Relaxed structures: I-42d ZnGeP2(110) on Fm-3m CeO2(110)

1 cell of ZnGeP2(110) on 2 of CeO2(110), with [1-1-1] along [1-1-2]; the film is strained by +1.5% and −0.2% in the plane and −0.4% along its normal. The learned potential PET-MAD placed the film on the substrate, for up to three pairs of terminations. DFT then relaxed up to 6 Å on each side of the interface, with the rest of the substrate held and the rest of the film rigid, and the same atoms of each slab alone.

The strained slab of I-42d ZnGeP2(110) alone (12 Ge, 24 P and 12 Zn atoms), relaxed in r2SCAN+rVV10:
48
Lattice="3.8341 5.4222 0 -3.8341 5.4222 0 0 0 35.84" pbc="T T F"
P -0.059 3.517 7.079
P 0.026 8.943 7.331
Zn -2.009 7.817 7.803
Ge 2.002 7.851 7.832
Zn -0.055 4.672 9.205
P -1.946 6.082 9.342
P 1.863 6.069 9.278
Ge -0.036 10.182 9.295
P -0.008 3.377 11.219
Ge -1.931 7.448 11.239
Zn 1.872 7.453 11.236
P -0.043 8.823 11.212
Ge -0.031 4.73 13.139
P -1.932 6.087 13.123
Zn -0.028 10.151 13.139
P 1.873 6.082 13.152
P -0.043 3.372 15.037
Ge 1.889 7.441 15.049
Zn -1.946 7.442 15.051
P -0.014 8.796 15.066
P 1.902 6.087 16.949
Zn -0.028 4.729 16.964
P -1.961 6.082 16.977
Ge -0.031 10.152 16.964
P -0.014 3.374 18.892
Ge -1.945 7.441 18.874
Zn 1.888 7.442 18.877
P -0.043 8.794 18.862
Ge -0.031 4.73 20.79
P -1.932 6.087 20.774
P 1.873 6.082 20.803
Zn -0.028 10.151 20.79
P -0.043 3.372 22.688
Zn -1.946 7.442 22.702
Ge 1.889 7.441 22.7
P -0.014 8.796 22.717
Zn -0.039 4.74 24.6
P -1.959 6.109 24.623
P 1.907 6.091 24.617
Ge -0.016 10.156 24.607
Ge -1.953 7.471 26.549
P -0.02 8.786 26.497
P -0.044 3.369 26.551
Zn 1.888 7.386 26.636
Ge 0.072 5.13 28.032
Zn -0.104 10.509 28.056
P -1.898 6.225 28.521
P 1.852 6.226 28.753
